Relaxed structures from a DFT study of the ligand transfer O* + MoF6 → O-MoF5* + F*, which hands F to a top Zn atom (originally bonded to 3 O) on bare wurtzite ZnO(10-10)

They can include metastable forms and reference structures, such as a clean host or a free molecule. Learned potentials proposed many of the starting structures, and made any amorphous part.

A slab (F6MoO64Zn64), relaxed in r2SCAN+rVV10 with the first 64 atoms held:
135
Lattice="12.232 0 0 -5.4269 10.9622 0 0 0 25" pbc="T T F"
O 2.527 0.332 6
O 8.643 0.332 6
O 4.228 3.072 6
O 10.344 3.072 6
O -0.187 5.813 6
O 5.929 5.813 6
O 1.514 8.554 6
O 7.63 8.554 6
Zn 0.992 1.289 6.344
Zn 7.108 1.289 6.344
Zn 2.693 4.03 6.344
Zn 8.809 4.03 6.344
Zn -1.722 6.77 6.344
Zn 4.394 6.77 6.344
Zn -0.02 9.511 6.344
Zn 6.096 9.511 6.344
Zn 3.892 1.382 6.815
Zn 10.008 1.382 6.815
Zn -0.522 4.123 6.815
Zn 5.593 4.123 6.815
Zn 1.179 6.863 6.815
Zn 7.295 6.863 6.815
Zn -3.236 9.604 6.815
Zn 2.88 9.604 6.815
O 5.562 0.35 6.964
O 11.678 0.35 6.964
O 1.147 3.091 6.964
O 7.263 3.091 6.964
O 2.848 5.832 6.964
O 8.964 5.832 6.964
O -1.566 8.572 6.964
O 4.55 8.572 6.964
O 3.349 1.715 8.765
O 9.465 1.715 8.765
O -1.066 4.455 8.765
O 5.05 4.455 8.765
O 0.635 7.196 8.765
O 6.751 7.196 8.765
O -3.779 9.936 8.765
O 2.336 9.936 8.765
Zn 6.102 0.01 8.878
Zn 12.218 0.01 8.878
Zn 1.687 2.75 8.878
Zn 7.803 2.75 8.878
Zn 3.389 5.491 8.878
Zn 9.505 5.491 8.878
Zn -1.026 8.231 8.878
Zn 5.09 8.231 8.878
Zn 3.021 0.02 9.675
Zn 9.136 0.02 9.675
Zn 4.722 2.76 9.675
Zn 10.838 2.76 9.675
Zn 0.307 5.501 9.675
Zn 6.423 5.501 9.675
Zn 2.008 8.242 9.675
Zn 8.124 8.242 9.675
O 0.285 1.722 9.758
O 6.401 1.722 9.758
O 1.986 4.463 9.758
O 8.102 4.463 9.758
O -2.428 7.203 9.758
O 3.688 7.203 9.758
O -0.727 9.944 9.758
O 5.389 9.944 9.758
O 7.584 8.579 11.539
O 2.509 0.338 11.567
O 8.594 0.358 11.556
Zn 0.844 1.396 11.624
Zn 6.911 1.404 11.644
O 4.226 3.071 11.591
O 10.324 3.111 11.574
Zn 2.545 4.115 11.643
Zn 8.627 4.125 11.63
O -0.2 5.818 11.559
O 5.912 5.821 11.566
Zn 4.226 6.845 11.624
Zn -1.863 6.851 11.601
O 1.467 8.549 11.574
Zn -0.194 9.62 11.63
Zn 5.916 9.615 11.627
Zn 9.979 1.403 12.443
Zn 2.845 9.616 12.443
O 11.65 0.37 12.497
Zn 3.887 1.363 12.507
Zn -0.474 4.117 12.478
Zn 5.606 4.133 12.508
O 8.966 5.853 12.513
Zn 1.202 6.817 12.479
Zn 7.295 6.893 12.466
O -1.592 8.551 12.514
O 4.513 8.578 12.497
Zn -3.266 9.586 12.467
O 5.57 0.331 12.569
O 1.173 3.07 12.562
O 7.277 3.081 12.569
O 2.872 5.808 12.563
Zn 9.457 5.409 14.345
O 6.732 7.202 14.317
Zn -0.979 8.307 14.347
O -3.791 9.954 14.319
Zn 0.04 0.143 14.369
O 9.501 1.622 14.4
O 3.335 1.684 14.423
O -1.065 4.498 14.353
O 5.075 4.487 14.425
O 0.597 7.179 14.354
Zn 4.992 8.121 14.368
O 2.436 9.947 14.4
Zn 6.158 0.021 14.516
Zn 7.815 2.69 14.515
Zn 1.685 2.785 14.536
Zn 3.356 5.475 14.537
Zn -1.265 2.718 15.004
Zn 4.875 2.67 15.005
Zn 2.104 8.147 15.004
Zn 4.083 10.751 14.993
Zn 6.634 5.457 15.095
Zn -2.27 10.821 15.091
O 5.675 9.764 15.25
O 0.276 1.75 15.323
O 6.417 1.709 15.333
O 8.158 4.412 15.256
O 1.959 4.478 15.334
Zn 0.376 5.46 15.311
O 3.657 7.198 15.323
O -0.661 9.913 15.258
O -2.369 7.162 15.354
Zn 7.531 8.611 15.437
F 7.816 7.036 16.783
F -3.168 9.046 16.789
F -0.676 6.111 16.915
Mo -2.398 7.178 17.163
F 9.442 5.45 17.624
F -1.026 8.296 17.632
F -3.084 7.598 18.834

A slab (F6MoO64Zn64), relaxed in r2SCAN+rVV10 with the first 64 atoms held:
135
Lattice="12.232 0 0 -5.4269 10.9622 0 0 0 25" pbc="T T F"
O 2.527 0.332 6
O 8.643 0.332 6
O 4.228 3.072 6
O 10.344 3.072 6
O -0.187 5.813 6
O 5.929 5.813 6
O 1.514 8.554 6
O 7.63 8.554 6
Zn 0.992 1.289 6.344
Zn 7.108 1.289 6.344
Zn 2.693 4.03 6.344
Zn 8.809 4.03 6.344
Zn -1.722 6.77 6.344
Zn 4.394 6.77 6.344
Zn -0.02 9.511 6.344
Zn 6.096 9.511 6.344
Zn 3.892 1.382 6.815
Zn 10.008 1.382 6.815
Zn -0.522 4.123 6.815
Zn 5.593 4.123 6.815
Zn 1.179 6.863 6.815
Zn 7.295 6.863 6.815
Zn -3.236 9.604 6.815
Zn 2.88 9.604 6.815
O 5.562 0.35 6.964
O 11.678 0.35 6.964
O 1.147 3.091 6.964
O 7.263 3.091 6.964
O 2.848 5.832 6.964
O 8.964 5.832 6.964
O -1.566 8.572 6.964
O 4.55 8.572 6.964
O 3.349 1.715 8.765
O 9.465 1.715 8.765
O -1.066 4.455 8.765
O 5.05 4.455 8.765
O 0.635 7.196 8.765
O 6.751 7.196 8.765
O -3.779 9.936 8.765
O 2.336 9.936 8.765
Zn 6.102 0.01 8.878
Zn 12.218 0.01 8.878
Zn 1.687 2.75 8.878
Zn 7.803 2.75 8.878
Zn 3.389 5.491 8.878
Zn 9.505 5.491 8.878
Zn -1.026 8.231 8.878
Zn 5.09 8.231 8.878
Zn 3.021 0.02 9.675
Zn 9.136 0.02 9.675
Zn 4.722 2.76 9.675
Zn 10.838 2.76 9.675
Zn 0.307 5.501 9.675
Zn 6.423 5.501 9.675
Zn 2.008 8.242 9.675
Zn 8.124 8.242 9.675
O 0.285 1.722 9.758
O 6.401 1.722 9.758
O 1.986 4.463 9.758
O 8.102 4.463 9.758
O -2.428 7.203 9.758
O 3.688 7.203 9.758
O -0.727 9.944 9.758
O 5.389 9.944 9.758
O 8.597 0.358 11.539
O 2.478 0.326 11.574
Zn 0.816 1.397 11.631
Zn 6.928 1.393 11.627
O 4.179 3.098 11.556
O 10.328 3.079 11.567
Zn 2.494 4.143 11.644
Zn 8.662 4.136 11.624
O -0.185 5.815 11.591
O 5.909 5.851 11.574
Zn -1.868 6.857 11.643
Zn 4.212 6.864 11.629
O 1.497 8.562 11.566
O 7.617 8.558 11.559
Zn -0.189 9.585 11.624
Zn 5.955 9.592 11.601
Zn 3.854 1.394 12.443
Zn 5.564 4.142 12.442
O 11.652 0.328 12.517
O 5.523 0.357 12.496
Zn 9.978 1.365 12.468
O 7.237 3.111 12.497
Zn -0.527 4.107 12.504
Zn 1.193 6.877 12.514
Zn 7.345 6.856 12.477
O 4.551 8.593 12.509
Zn -3.213 9.557 12.481
Zn 2.88 9.633 12.464
O 1.154 3.069 12.571
O 2.861 5.82 12.567
O 8.992 5.811 12.561
O -1.542 8.549 12.565
O 9.456 1.735 14.321
Zn 5.044 8.142 14.336
O 2.315 9.945 14.313
Zn 0.027 0.083 14.353
O 3.445 1.724 14.4
Zn 7.858 2.885 14.37
O -1.077 4.434 14.419
O 5.087 4.358 14.399
O 0.67 7.235 14.432
O 6.756 7.236 14.352
O -3.821 9.92 14.354
Zn 0.575 10.86 14.366
Zn 1.738 2.757 14.518
Zn 3.398 5.423 14.513
Zn -2.731 5.529 14.535
Zn -1.054 8.215 14.54
Zn 5.094 2.525 14.992
Zn 0.464 5.418 15.006
Zn 6.549 5.457 15.005
Zn -2.313 10.885 15.004
Zn -1.256 2.61 15.079
Zn 2.232 8.205 15.11
O 6.688 1.542 15.248
O 3.749 7.143 15.248
O 0.344 1.689 15.267
O 1.999 4.446 15.333
O 8.093 4.492 15.323
O -2.454 7.221 15.335
Zn -4.038 8.201 15.312
O -0.758 9.94 15.325
Zn 8.535 0.389 15.434
O 5.441 9.895 15.355
F 10.028 0.787 16.804
F 3.386 9.717 16.765
F 7.144 8.861 16.913
Mo 5.397 9.888 17.163
F 5.039 8.147 17.601
F 12.168 0.062 17.663
F 4.683 10.269 18.831

A slab (F6MoO64Zn64), relaxed in r2SCAN+rVV10 with the first 64 atoms held:
135
Lattice="12.232 0 0 -5.4269 10.9622 0 0 0 25" pbc="T T F"
O 2.527 0.332 6
O 8.643 0.332 6
O 4.228 3.072 6
O 10.344 3.072 6
O -0.187 5.813 6
O 5.929 5.813 6
O 1.514 8.554 6
O 7.63 8.554 6
Zn 0.992 1.289 6.344
Zn 7.108 1.289 6.344
Zn 2.693 4.03 6.344
Zn 8.809 4.03 6.344
Zn -1.722 6.77 6.344
Zn 4.394 6.77 6.344
Zn -0.02 9.511 6.344
Zn 6.096 9.511 6.344
Zn 3.892 1.382 6.815
Zn 10.008 1.382 6.815
Zn -0.522 4.123 6.815
Zn 5.593 4.123 6.815
Zn 1.179 6.863 6.815
Zn 7.295 6.863 6.815
Zn -3.236 9.604 6.815
Zn 2.88 9.604 6.815
O 5.562 0.35 6.964
O 11.678 0.35 6.964
O 1.147 3.091 6.964
O 7.263 3.091 6.964
O 2.848 5.832 6.964
O 8.964 5.832 6.964
O -1.566 8.572 6.964
O 4.55 8.572 6.964
O 3.349 1.715 8.765
O 9.465 1.715 8.765
O -1.066 4.455 8.765
O 5.05 4.455 8.765
O 0.635 7.196 8.765
O 6.751 7.196 8.765
O -3.779 9.936 8.765
O 2.336 9.936 8.765
Zn 6.102 0.01 8.878
Zn 12.218 0.01 8.878
Zn 1.687 2.75 8.878
Zn 7.803 2.75 8.878
Zn 3.389 5.491 8.878
Zn 9.505 5.491 8.878
Zn -1.026 8.231 8.878
Zn 5.09 8.231 8.878
Zn 3.021 0.02 9.675
Zn 9.136 0.02 9.675
Zn 4.722 2.76 9.675
Zn 10.838 2.76 9.675
Zn 0.307 5.501 9.675
Zn 6.423 5.501 9.675
Zn 2.008 8.242 9.675
Zn 8.124 8.242 9.675
O 0.285 1.722 9.758
O 6.401 1.722 9.758
O 1.986 4.463 9.758
O 8.102 4.463 9.758
O -2.428 7.203 9.758
O 3.688 7.203 9.758
O -0.727 9.944 9.758
O 5.389 9.944 9.758
O 2.513 0.353 11.539
O 7.571 8.563 11.536
O 8.585 0.359 11.557
Zn 0.845 1.39 11.619
O 4.216 3.033 11.6
O 10.312 3.14 11.567
Zn 2.547 4.094 11.639
Zn 8.616 4.151 11.636
O -0.201 5.812 11.555
O 5.94 5.835 11.604
Zn -1.867 6.839 11.601
Zn 4.24 6.849 11.62
O 1.482 8.562 11.568
Zn -0.189 9.618 11.632
Zn 5.92 9.627 11.628
Zn 6.893 1.394 11.651
Zn 9.946 1.44 12.439
Zn 1.209 6.825 12.441
Zn -3.23 9.581 12.399
O 11.608 0.404 12.457
Zn -0.466 4.105 12.469
Zn 5.599 4.107 12.471
O 2.874 5.804 12.532
O 8.954 5.873 12.546
Zn 7.293 6.932 12.545
O -1.571 8.527 12.522
O 4.528 8.572 12.512
Zn 2.855 9.622 12.456
O 5.562 0.321 12.586
Zn 3.86 1.326 12.569
O 1.176 3.059 12.569
O 7.279 3.08 12.563
O -3.833 10.005 14.155
Zn 0.023 0.198 14.312
O -1.04 4.525 14.344
O 0.626 7.188 14.316
O 9.481 1.687 14.399
O 5.055 4.437 14.389
Zn 9.466 5.404 14.361
Zn 5.015 8.16 14.39
Zn -0.969 8.307 14.364
O 2.405 9.96 14.406
Zn 6.085 0.005 14.55
O 3.31 1.586 14.486
Zn 1.699 2.726 14.542
Zn 7.778 2.716 14.522
Zn 3.369 5.47 14.487
O 6.812 7.257 14.488
Zn 4.819 2.624 15.019
Zn -1.28 2.761 15.046
Zn 6.556 5.437 15.025
Zn 2.135 8.147 14.988
Zn 4.032 10.818 14.981
Zn 0.481 5.433 15.194
O 5.625 9.835 15.215
O 6.399 1.709 15.333
O 0.245 1.764 15.332
O 2.03 4.424 15.311
O 8.112 4.46 15.253
O 3.685 7.179 15.294
O -0.727 9.899 15.299
Zn -2.431 10.725 15.317
Zn 7.508 8.806 15.44
O -2.162 7.022 15.55
F -3.575 9.664 16.691
F -0.071 6.321 16.991
F -2.075 4.863 17.052
Mo -1.962 6.708 17.309
F 8.469 6.921 17.616
F -1.367 8.377 17.711
F -1.722 6.279 19.105

A slab (F6MoO64Zn64), relaxed in r2SCAN+rVV10 with the first 64 atoms held:
135
Lattice="12.232 0 0 -5.4269 10.9622 0 0 0 25" pbc="T T F"
O 2.527 0.332 6
O 8.643 0.332 6
O 4.228 3.072 6
O 10.344 3.072 6
O -0.187 5.813 6
O 5.929 5.813 6
O 1.514 8.554 6
O 7.63 8.554 6
Zn 0.992 1.289 6.344
Zn 7.108 1.289 6.344
Zn 2.693 4.03 6.344
Zn 8.809 4.03 6.344
Zn -1.722 6.77 6.344
Zn 4.394 6.77 6.344
Zn -0.02 9.511 6.344
Zn 6.096 9.511 6.344
Zn 3.892 1.382 6.815
Zn 10.008 1.382 6.815
Zn -0.522 4.123 6.815
Zn 5.593 4.123 6.815
Zn 1.179 6.863 6.815
Zn 7.295 6.863 6.815
Zn -3.236 9.604 6.815
Zn 2.88 9.604 6.815
O 5.562 0.35 6.964
O 11.678 0.35 6.964
O 1.147 3.091 6.964
O 7.263 3.091 6.964
O 2.848 5.832 6.964
O 8.964 5.832 6.964
O -1.566 8.572 6.964
O 4.55 8.572 6.964
O 3.349 1.715 8.765
O 9.465 1.715 8.765
O -1.066 4.455 8.765
O 5.05 4.455 8.765
O 0.635 7.196 8.765
O 6.751 7.196 8.765
O -3.779 9.936 8.765
O 2.336 9.936 8.765
Zn 6.102 0.01 8.878
Zn 12.218 0.01 8.878
Zn 1.687 2.75 8.878
Zn 7.803 2.75 8.878
Zn 3.389 5.491 8.878
Zn 9.505 5.491 8.878
Zn -1.026 8.231 8.878
Zn 5.09 8.231 8.878
Zn 3.021 0.02 9.675
Zn 9.136 0.02 9.675
Zn 4.722 2.76 9.675
Zn 10.838 2.76 9.675
Zn 0.307 5.501 9.675
Zn 6.423 5.501 9.675
Zn 2.008 8.242 9.675
Zn 8.124 8.242 9.675
O 0.285 1.722 9.758
O 6.401 1.722 9.758
O 1.986 4.463 9.758
O 8.102 4.463 9.758
O -2.428 7.203 9.758
O 3.688 7.203 9.758
O -0.727 9.944 9.758
O 5.389 9.944 9.758
O 2.516 0.359 11.537
O -0.207 5.813 11.543
O 7.562 8.56 11.534
O 8.568 0.34 11.562
Zn 0.843 1.386 11.617
O 4.225 3.035 11.604
O 10.288 3.131 11.551
Zn 2.552 4.09 11.637
O 5.946 5.837 11.604
Zn -1.874 6.835 11.606
Zn 4.244 6.849 11.618
O 1.478 8.553 11.567
Zn -0.177 9.629 11.623
Zn 5.907 9.622 11.631
Zn 6.898 1.41 11.658
Zn 8.618 4.182 11.653
O 11.597 0.407 12.443
Zn 9.927 1.432 12.426
Zn -0.477 4.094 12.424
Zn 1.222 6.81 12.428
Zn -3.235 9.583 12.383
Zn 5.599 4.116 12.481
O 2.888 5.795 12.534
O -1.572 8.539 12.501
O 4.519 8.568 12.52
Zn 2.836 9.607 12.485
O 5.569 0.326 12.589
Zn 3.865 1.326 12.567
O 1.173 3.06 12.558
O 7.287 3.098 12.581
O 8.96 5.893 12.602
Zn 7.288 6.935 12.558
O -3.848 10.008 14.134
Zn 0.001 0.197 14.297
O -1.082 4.494 14.272
O 0.608 7.135 14.286
Zn -0.913 8.345 14.311
O 9.462 1.664 14.389
O 5.073 4.452 14.405
Zn 9.499 5.488 14.447
Zn 4.976 8.142 14.403
O 2.366 9.917 14.437
O 3.314 1.592 14.483
Zn 1.7 2.723 14.531
Zn 7.8 2.754 14.54
Zn 3.374 5.478 14.497
O 6.79 7.245 14.499
Zn 6.084 0.026 14.563
Zn 4.819 2.632 15.017
Zn -1.286 2.739 14.991
Zn 3.99 10.796 14.978
Zn 0.445 5.367 15.135
Zn 6.595 5.416 15.052
Zn 2.058 8.112 15.093
O 5.6 9.834 15.194
O 6.412 1.736 15.33
O 0.242 1.763 15.313
O 2.028 4.424 15.3
O 8.175 4.482 15.333
O 3.65 7.182 15.325
O -0.742 9.917 15.295
Zn -2.456 10.725 15.302
Zn 7.466 8.82 15.411
O -2.009 7.115 15.67
F -3.654 9.697 16.671
F -0.779 5.267 16.873
F 0.318 7.542 16.97
Mo -1.464 7.024 17.374
F -3.147 6.482 17.88
F -1.664 8.714 17.98
F -0.906 6.405 19.033

A slab (F6MoO64Zn64), relaxed in r2SCAN+rVV10 with the first 64 atoms held:
135
Lattice="12.232 0 0 -5.4269 10.9622 0 0 0 25" pbc="T T F"
O 2.527 0.332 6
O 8.643 0.332 6
O 4.228 3.072 6
O 10.344 3.072 6
O -0.187 5.813 6
O 5.929 5.813 6
O 1.514 8.554 6
O 7.63 8.554 6
Zn 0.992 1.289 6.344
Zn 7.108 1.289 6.344
Zn 2.693 4.03 6.344
Zn 8.809 4.03 6.344
Zn -1.722 6.77 6.344
Zn 4.394 6.77 6.344
Zn -0.02 9.511 6.344
Zn 6.096 9.511 6.344
Zn 3.892 1.382 6.815
Zn 10.008 1.382 6.815
Zn -0.522 4.123 6.815
Zn 5.593 4.123 6.815
Zn 1.179 6.863 6.815
Zn 7.295 6.863 6.815
Zn -3.236 9.604 6.815
Zn 2.88 9.604 6.815
O 5.562 0.35 6.964
O 11.678 0.35 6.964
O 1.147 3.091 6.964
O 7.263 3.091 6.964
O 2.848 5.832 6.964
O 8.964 5.832 6.964
O -1.566 8.572 6.964
O 4.55 8.572 6.964
O 3.349 1.715 8.765
O 9.465 1.715 8.765
O -1.066 4.455 8.765
O 5.05 4.455 8.765
O 0.635 7.196 8.765
O 6.751 7.196 8.765
O -3.779 9.936 8.765
O 2.336 9.936 8.765
Zn 6.102 0.01 8.878
Zn 12.218 0.01 8.878
Zn 1.687 2.75 8.878
Zn 7.803 2.75 8.878
Zn 3.389 5.491 8.878
Zn 9.505 5.491 8.878
Zn -1.026 8.231 8.878
Zn 5.09 8.231 8.878
Zn 3.021 0.02 9.675
Zn 9.136 0.02 9.675
Zn 4.722 2.76 9.675
Zn 10.838 2.76 9.675
Zn 0.307 5.501 9.675
Zn 6.423 5.501 9.675
Zn 2.008 8.242 9.675
Zn 8.124 8.242 9.675
O 0.285 1.722 9.758
O 6.401 1.722 9.758
O 1.986 4.463 9.758
O 8.102 4.463 9.758
O -2.428 7.203 9.758
O 3.688 7.203 9.758
O -0.727 9.944 9.758
O 5.389 9.944 9.758
O 2.513 0.353 11.538
O 7.591 8.586 11.539
O 8.614 0.338 11.563
Zn 0.838 1.353 11.609
Zn 6.924 1.358 11.616
O 4.17 3.05 11.598
O 10.293 3.111 11.552
Zn 2.511 4.126 11.632
Zn 8.62 4.152 11.626
O -0.198 5.79 11.576
O 5.917 5.862 11.586
Zn -1.859 6.861 11.611
Zn 4.226 6.896 11.645
O 1.514 8.543 11.58
Zn -0.16 9.603 11.64
Zn 5.925 9.625 11.636
Zn 5.548 4.147 12.432
Zn -3.166 9.562 12.404
O 11.646 0.395 12.535
Zn 3.882 1.318 12.53
Zn 9.983 1.421 12.461
O 1.117 3.055 12.546
O 7.213 3.098 12.464
Zn -0.558 4.096 12.504
O 8.935 5.863 12.489
Zn 1.182 6.835 12.487
Zn 7.281 6.944 12.529
O -1.512 8.53 12.532
Zn 2.902 9.595 12.476
O 5.57 0.337 12.557
O 2.872 5.81 12.553
O 4.584 8.571 12.593
O -3.796 9.997 14.159
O 9.379 1.715 14.322
Zn 7.61 2.659 14.331
Zn 1.757 2.771 14.357
O -1.076 4.484 14.384
O 5.161 4.456 14.406
Zn -2.698 5.716 14.354
O 0.64 7.135 14.404
O 2.326 9.944 14.376
Zn 6.769 10.87 14.36
Zn 6.049 0.005 14.523
O 3.289 1.605 14.457
Zn 3.466 5.514 14.488
O 6.869 7.223 14.498
Zn -1.026 8.24 14.514
Zn 5.149 8.217 14.554
Zn 4.773 2.661 15.031
Zn 6.755 5.38 14.987
Zn 2.164 8.137 14.983
Zn 3.858 10.904 15.005
Zn 0.498 5.332 15.086
O 8.326 4.326 15.176
O 2.105 4.397 15.239
O 6.342 1.719 15.336
Zn 10.035 3.24 15.314
O 3.729 7.204 15.312
O -2.434 7.259 15.333
O -0.711 9.921 15.307
O 5.42 9.97 15.308
Zn -2.387 10.766 15.349
Zn -3.935 8.406 15.362
O 0.364 1.682 15.522
F -3.543 9.855 16.689
F 10.454 2.246 16.988
F 0.116 3.831 17.01
Mo 0.17 1.964 17.278
F 1.971 1.862 17.58
F 11.896 0.276 17.687
F -0.099 2.412 19.067

A slab (F6MoO64Zn64), relaxed in r2SCAN+rVV10 with the first 64 atoms held:
135
Lattice="12.232 0 0 -5.4269 10.9622 0 0 0 25" pbc="T T F"
O 2.527 0.332 6
O 8.643 0.332 6
O 4.228 3.072 6
O 10.344 3.072 6
O -0.187 5.813 6
O 5.929 5.813 6
O 1.514 8.554 6
O 7.63 8.554 6
Zn 0.992 1.289 6.344
Zn 7.108 1.289 6.344
Zn 2.693 4.03 6.344
Zn 8.809 4.03 6.344
Zn -1.722 6.77 6.344
Zn 4.394 6.77 6.344
Zn -0.02 9.511 6.344
Zn 6.096 9.511 6.344
Zn 3.892 1.382 6.815
Zn 10.008 1.382 6.815
Zn -0.522 4.123 6.815
Zn 5.593 4.123 6.815
Zn 1.179 6.863 6.815
Zn 7.295 6.863 6.815
Zn -3.236 9.604 6.815
Zn 2.88 9.604 6.815
O 5.562 0.35 6.964
O 11.678 0.35 6.964
O 1.147 3.091 6.964
O 7.263 3.091 6.964
O 2.848 5.832 6.964
O 8.964 5.832 6.964
O -1.566 8.572 6.964
O 4.55 8.572 6.964
O 3.349 1.715 8.765
O 9.465 1.715 8.765
O -1.066 4.455 8.765
O 5.05 4.455 8.765
O 0.635 7.196 8.765
O 6.751 7.196 8.765
O -3.779 9.936 8.765
O 2.336 9.936 8.765
Zn 6.102 0.01 8.878
Zn 12.218 0.01 8.878
Zn 1.687 2.75 8.878
Zn 7.803 2.75 8.878
Zn 3.389 5.491 8.878
Zn 9.505 5.491 8.878
Zn -1.026 8.231 8.878
Zn 5.09 8.231 8.878
Zn 3.021 0.02 9.675
Zn 9.136 0.02 9.675
Zn 4.722 2.76 9.675
Zn 10.838 2.76 9.675
Zn 0.307 5.501 9.675
Zn 6.423 5.501 9.675
Zn 2.008 8.242 9.675
Zn 8.124 8.242 9.675
O 0.285 1.722 9.758
O 6.401 1.722 9.758
O 1.986 4.463 9.758
O 8.102 4.463 9.758
O -2.428 7.203 9.758
O 3.688 7.203 9.758
O -0.727 9.944 9.758
O 5.389 9.944 9.758
O 2.488 0.376 11.536
O 7.602 8.551 11.539
O 8.564 0.325 11.567
Zn 0.803 1.385 11.628
Zn 6.906 1.398 11.636
O 4.209 3.048 11.604
O 10.29 3.107 11.557
Zn 2.547 4.122 11.62
O -0.212 5.833 11.568
O 5.956 5.836 11.601
Zn -1.899 6.863 11.632
Zn 4.265 6.862 11.639
O 1.506 8.562 11.554
Zn -0.153 9.6 11.601
Zn 5.933 9.587 11.619
Zn 8.613 4.166 11.651
Zn 9.926 1.408 12.439
Zn 1.223 6.848 12.44
Zn -3.216 9.604 12.399
O 5.513 0.331 12.547
O 11.592 0.379 12.457
Zn 3.827 1.348 12.545
O 1.131 3.1 12.512
Zn -0.553 4.133 12.456
Zn 5.607 4.12 12.472
O 2.878 5.811 12.532
O -1.535 8.586 12.522
Zn 2.918 9.556 12.469
O 7.273 3.071 12.563
O 8.984 5.835 12.585
Zn 7.328 6.913 12.569
O 4.585 8.55 12.569
O -3.864 9.956 14.155
O 0.64 7.21 14.316
O 2.287 9.884 14.343
Zn 6.636 10.852 14.311
Zn 6.16 0.079 14.361
O 9.498 1.714 14.399
Zn 1.716 2.847 14.39
O -1.056 4.386 14.406
O 5.07 4.461 14.389
Zn -1.07 8.144 14.365
O 3.323 1.636 14.488
Zn 7.821 2.785 14.522
Zn 3.396 5.514 14.487
Zn 9.499 5.505 14.549
O 6.851 7.29 14.486
Zn 5.116 8.229 14.542
Zn -1.102 2.547 14.981
Zn 4.841 2.672 15.025
Zn 0.449 5.433 14.988
Zn 6.589 5.478 15.018
Zn 3.761 10.883 15.046
O 0.486 1.556 15.214
Zn 2.149 8.118 15.193
O 6.406 1.712 15.254
O 2.004 4.474 15.294
O 8.111 4.468 15.332
O -2.389 7.22 15.299
O 3.741 7.178 15.311
Zn -3.885 8.38 15.317
O 5.331 9.959 15.332
Zn 2.242 0.326 15.44
O -0.448 9.783 15.549
F -3.441 9.876 16.69
F 1.109 8.219 16.99
F 1.527 10.662 17.05
Mo -0.076 9.742 17.308
F 4.362 0.301 17.614
F -1.308 8.469 17.711
F 0.415 9.717 19.104

A slab (F6MoO64Zn64), relaxed in r2SCAN+rVV10 with the first 64 atoms held:
135
Lattice="12.232 0 0 -5.4269 10.9622 0 0 0 25" pbc="T T F"
O 2.527 0.332 6
O 8.643 0.332 6
O 4.228 3.072 6
O 10.344 3.072 6
O -0.187 5.813 6
O 5.929 5.813 6
O 1.514 8.554 6
O 7.63 8.554 6
Zn 0.992 1.289 6.344
Zn 7.108 1.289 6.344
Zn 2.693 4.03 6.344
Zn 8.809 4.03 6.344
Zn -1.722 6.77 6.344
Zn 4.394 6.77 6.344
Zn -0.02 9.511 6.344
Zn 6.096 9.511 6.344
Zn 3.892 1.382 6.815
Zn 10.008 1.382 6.815
Zn -0.522 4.123 6.815
Zn 5.593 4.123 6.815
Zn 1.179 6.863 6.815
Zn 7.295 6.863 6.815
Zn -3.236 9.604 6.815
Zn 2.88 9.604 6.815
O 5.562 0.35 6.964
O 11.678 0.35 6.964
O 1.147 3.091 6.964
O 7.263 3.091 6.964
O 2.848 5.832 6.964
O 8.964 5.832 6.964
O -1.566 8.572 6.964
O 4.55 8.572 6.964
O 3.349 1.715 8.765
O 9.465 1.715 8.765
O -1.066 4.455 8.765
O 5.05 4.455 8.765
O 0.635 7.196 8.765
O 6.751 7.196 8.765
O -3.779 9.936 8.765
O 2.336 9.936 8.765
Zn 6.102 0.01 8.878
Zn 12.218 0.01 8.878
Zn 1.687 2.75 8.878
Zn 7.803 2.75 8.878
Zn 3.389 5.491 8.878
Zn 9.505 5.491 8.878
Zn -1.026 8.231 8.878
Zn 5.09 8.231 8.878
Zn 3.021 0.02 9.675
Zn 9.136 0.02 9.675
Zn 4.722 2.76 9.675
Zn 10.838 2.76 9.675
Zn 0.307 5.501 9.675
Zn 6.423 5.501 9.675
Zn 2.008 8.242 9.675
Zn 8.124 8.242 9.675
O 0.285 1.722 9.758
O 6.401 1.722 9.758
O 1.986 4.463 9.758
O 8.102 4.463 9.758
O -2.428 7.203 9.758
O 3.688 7.203 9.758
O -0.727 9.944 9.758
O 5.389 9.944 9.758
O 5.89 5.845 11.539
O 7.617 8.574 11.538
O 2.468 0.309 11.598
O 8.593 0.37 11.553
Zn 0.809 1.385 11.632
Zn 6.919 1.411 11.626
O 10.332 3.049 11.577
O 4.216 3.122 11.586
Zn 8.672 4.121 11.61
Zn 2.525 4.155 11.644
O -0.187 5.803 11.58
Zn -1.861 6.862 11.64
Zn 4.224 6.885 11.636
O 1.486 8.56 11.563
Zn -0.204 9.579 11.616
Zn 5.942 9.574 11.609
Zn 3.846 1.407 12.431
Zn 7.365 6.821 12.404
O 11.647 0.314 12.546
O 5.511 0.358 12.463
Zn 9.972 1.355 12.505
O 7.234 3.122 12.49
Zn -0.519 4.094 12.486
Zn 5.58 4.203 12.529
O 9.019 5.789 12.532
Zn 1.2 6.855 12.476
O 4.519 8.616 12.536
Zn -3.246 9.539 12.53
Zn 2.855 9.643 12.461
O 1.171 3.07 12.552
O 2.883 5.831 12.593
O -1.558 8.559 12.557
O 6.736 7.256 14.159
O 2.25 9.937 14.321
Zn 0.48 10.88 14.329
Zn 0.056 0.031 14.357
O 3.459 1.715 14.405
O 9.455 1.743 14.387
Zn 7.833 2.975 14.354
O -1.061 4.395 14.404
O 0.625 7.203 14.376
Zn 5.069 8.129 14.361
Zn 1.765 2.773 14.487
O 5.167 4.483 14.498
Zn 9.505 5.5 14.514
Zn -1.078 8.227 14.523
O -3.839 9.826 14.457
Zn 3.448 5.477 14.554
Zn 5.052 2.64 14.986
Zn 0.463 5.396 14.983
Zn 2.157 8.165 15.005
Zn -2.355 10.883 15.031
Zn -1.203 2.591 15.086
O 6.623 1.587 15.175
O 0.404 1.656 15.238
Zn 8.329 0.5 15.315
O 2.028 4.463 15.311
O 8.097 4.518 15.333
O -2.412 7.18 15.307
O 3.719 7.23 15.308
Zn 8.144 8.024 15.349
O -0.786 9.94 15.336
Zn 6.596 5.665 15.362
O 5.476 9.899 15.532
F 6.987 7.114 16.689
F 10.661 1.085 17.021
F 3.331 10.471 16.986
Mo 5.278 10.181 17.286
F 7.075 10.074 17.601
F 4.765 8.494 17.691
F 4.992 10.626 19.073
